Relaxed structures from a DFT study of CHCCH adsorbed on Ni/Si-terminated NiSi(111)

They can include metastable forms and reference structures, such as a clean host or a free molecule. Learned potentials proposed many of the starting structures, and made any amorphous part.

A slab (C3H2Ni42Si48), relaxed in rev-vdW-DF2 with the first 51 atoms held:
95
Lattice="12.2077 0 0 -3.6401 9.4845 0 0 0 22.5" pbc="T T F"
Si 10.925 0.632 6
Si 5.643 3.794 6
Si 0.36 6.955 6
Ni 10.224 2.833 6.214
Ni 4.942 5.995 6.214
Ni -0.341 9.156 6.214
Si 5.426 0.475 6.349
Si 0.144 3.637 6.349
Si 7.069 6.798 6.349
Si 1.746 1.488 6.425
Si 8.671 4.65 6.425
Si 3.389 7.811 6.425
Ni 3.874 2.291 6.56
Ni -1.409 5.453 6.56
Ni 5.516 8.614 6.56
Si 8.455 1.331 6.774
Si 3.172 4.492 6.774
Si -2.11 7.654 6.774
Ni 6.365 2.25 7.511
Ni 1.083 5.412 7.511
Ni 8.008 8.573 7.511
Ni -0.119 1.743 7.78
Ni 6.806 4.905 7.78
Ni 1.523 8.066 7.78
Si 9.998 2.662 8.517
Si 4.716 5.824 8.517
Si -0.567 8.985 8.517
Ni 2.372 1.702 8.731
Ni 9.297 4.863 8.731
Ni 4.015 8.025 8.731
Si 6.102 0.357 8.942
Si 4.499 2.505 8.866
Si 0.82 3.518 8.942
Si -0.783 5.667 8.866
Si 7.745 6.68 8.942
Si 6.142 8.828 8.866
Ni 8.229 1.16 9.077
Ni 2.947 4.321 9.077
Ni -2.336 7.483 9.077
Si 0.603 0.2 9.291
Si 7.528 3.361 9.291
Si 2.246 6.522 9.291
Ni 10.721 1.119 10.028
Ni 5.438 4.28 10.028
Ni 0.156 7.441 10.028
Ni 4.236 0.612 10.297
Ni -1.046 3.773 10.297
Ni 5.879 6.934 10.297
Si 2.147 1.531 11.033
Si 9.072 4.692 11.033
Si 3.789 7.854 11.033
Ni 6.735 0.558 11.217
Ni 1.455 3.711 11.219
Ni 8.357 6.882 11.296
Si 8.856 1.354 11.403
Si 3.596 4.517 11.434
Si -1.712 7.676 11.436
Si 6.8 8.702 11.447
Si 5.168 2.363 11.507
Si -0.074 5.532 11.453
Ni 0.387 0.01 11.614
Ni 7.299 3.178 11.585
Ni 2.046 6.34 11.59
Si -0.331 2.24 11.786
Si 6.572 5.372 11.751
Si 1.339 8.557 11.795
Ni 9.757 3.139 12.544
Ni 4.462 6.316 12.63
Ni -0.792 9.47 12.557
Ni -1.95 5.741 12.776
Ni 3.263 2.615 12.865
Ni 4.911 8.963 12.862
Si 6.522 0.309 13.616
Si 1.243 3.507 13.607
Ni 7.371 8.945 13.621
Ni 5.689 2.546 13.745
Ni 0.429 5.716 13.709
Si 8.301 6.236 13.725
Si 0.995 0.361 13.932
Ni 6.367 5.041 13.934
Si 9.473 1.28 14.008
Ni -0.559 1.993 13.986
Si 7.821 3.247 13.951
Si 4.157 4.4 14.035
Si 2.535 6.393 13.992
Si -1.053 7.511 14.032
Ni 1.117 8.216 13.988
Si 4.173 0.92 14.284
Si -1.134 4.163 14.286
Si 5.857 7.309 14.257
C 8.407 7.705 14.929
C -2.439 8.302 15.132
C 7.143 8.054 15.466
H -2.129 8.539 16.162
H 6.992 8.72 16.321

A slab (C3H2Ni42Si48), relaxed in rev-vdW-DF2 with the first 51 atoms held:
95
Lattice="12.2077 0 0 -3.6401 9.4845 0 0 0 22.5" pbc="T T F"
Si 10.925 0.632 6
Si 5.643 3.794 6
Si 0.36 6.955 6
Ni 10.224 2.833 6.214
Ni 4.942 5.995 6.214
Ni -0.341 9.156 6.214
Si 5.426 0.475 6.349
Si 0.144 3.637 6.349
Si 7.069 6.798 6.349
Si 1.746 1.488 6.425
Si 8.671 4.65 6.425
Si 3.389 7.811 6.425
Ni 3.874 2.291 6.56
Ni -1.409 5.453 6.56
Ni 5.516 8.614 6.56
Si 8.455 1.331 6.774
Si 3.172 4.492 6.774
Si -2.11 7.654 6.774
Ni 6.365 2.25 7.511
Ni 1.083 5.412 7.511
Ni 8.008 8.573 7.511
Ni -0.119 1.743 7.78
Ni 6.806 4.905 7.78
Ni 1.523 8.066 7.78
Si 9.998 2.662 8.517
Si 4.716 5.824 8.517
Si -0.567 8.985 8.517
Ni 2.372 1.702 8.731
Ni 9.297 4.863 8.731
Ni 4.015 8.025 8.731
Si 6.102 0.357 8.942
Si 4.499 2.505 8.866
Si 0.82 3.518 8.942
Si -0.783 5.667 8.866
Si 7.745 6.68 8.942
Si 6.142 8.828 8.866
Ni 8.229 1.16 9.077
Ni 2.947 4.321 9.077
Ni -2.336 7.483 9.077
Si 0.603 0.2 9.291
Si 7.528 3.361 9.291
Si 2.246 6.522 9.291
Ni 10.721 1.119 10.028
Ni 5.438 4.28 10.028
Ni 0.156 7.441 10.028
Ni 4.236 0.612 10.297
Ni -1.046 3.773 10.297
Ni 5.879 6.934 10.297
Si 2.147 1.531 11.033
Si 9.072 4.692 11.033
Si 3.789 7.854 11.033
Ni 6.73 0.552 11.243
Ni 1.437 3.732 11.266
Ni 8.343 6.874 11.258
Si 8.876 1.344 11.429
Si 3.596 4.54 11.374
Si -1.741 7.638 11.408
Si 5.239 2.371 11.454
Si -0.118 5.545 11.455
Ni 2.027 6.323 11.54
Si 6.823 8.698 11.496
Ni 7.337 3.161 11.594
Ni 0.389 0.064 11.656
Si -0.342 2.253 11.767
Si 6.58 5.376 11.81
Si 1.336 8.541 11.819
Ni -0.785 9.408 12.454
Ni 3.338 2.585 12.632
Ni 4.435 6.305 12.623
Ni 9.731 3.136 12.652
Ni -1.988 5.743 12.883
Ni 4.921 8.908 12.856
Si 6.508 0.309 13.638
Si 8.172 6.5 13.645
Si 1.654 3.766 13.734
Ni 0.466 5.74 13.677
Ni 7.41 8.762 13.726
Ni 5.601 2.443 13.784
Si 2.521 6.675 13.85
Ni -0.568 1.722 13.886
Si 9.46 1.167 14.022
Si 7.754 3.152 13.974
Si 4.159 4.321 13.963
Ni 6.352 4.994 14.003
Si -1.083 7.544 14.011
Ni 1.024 8.391 14.047
Si -2.617 9.392 14.1
Si -0.952 4.045 14.216
Si 3.615 1.052 14.342
Si 5.851 7.227 14.257
C 1.055 2.458 14.998
C 1.895 1.242 15.305
C -0.197 2.865 15.548
H 1.839 0.903 16.354
H -0.617 2.478 16.482
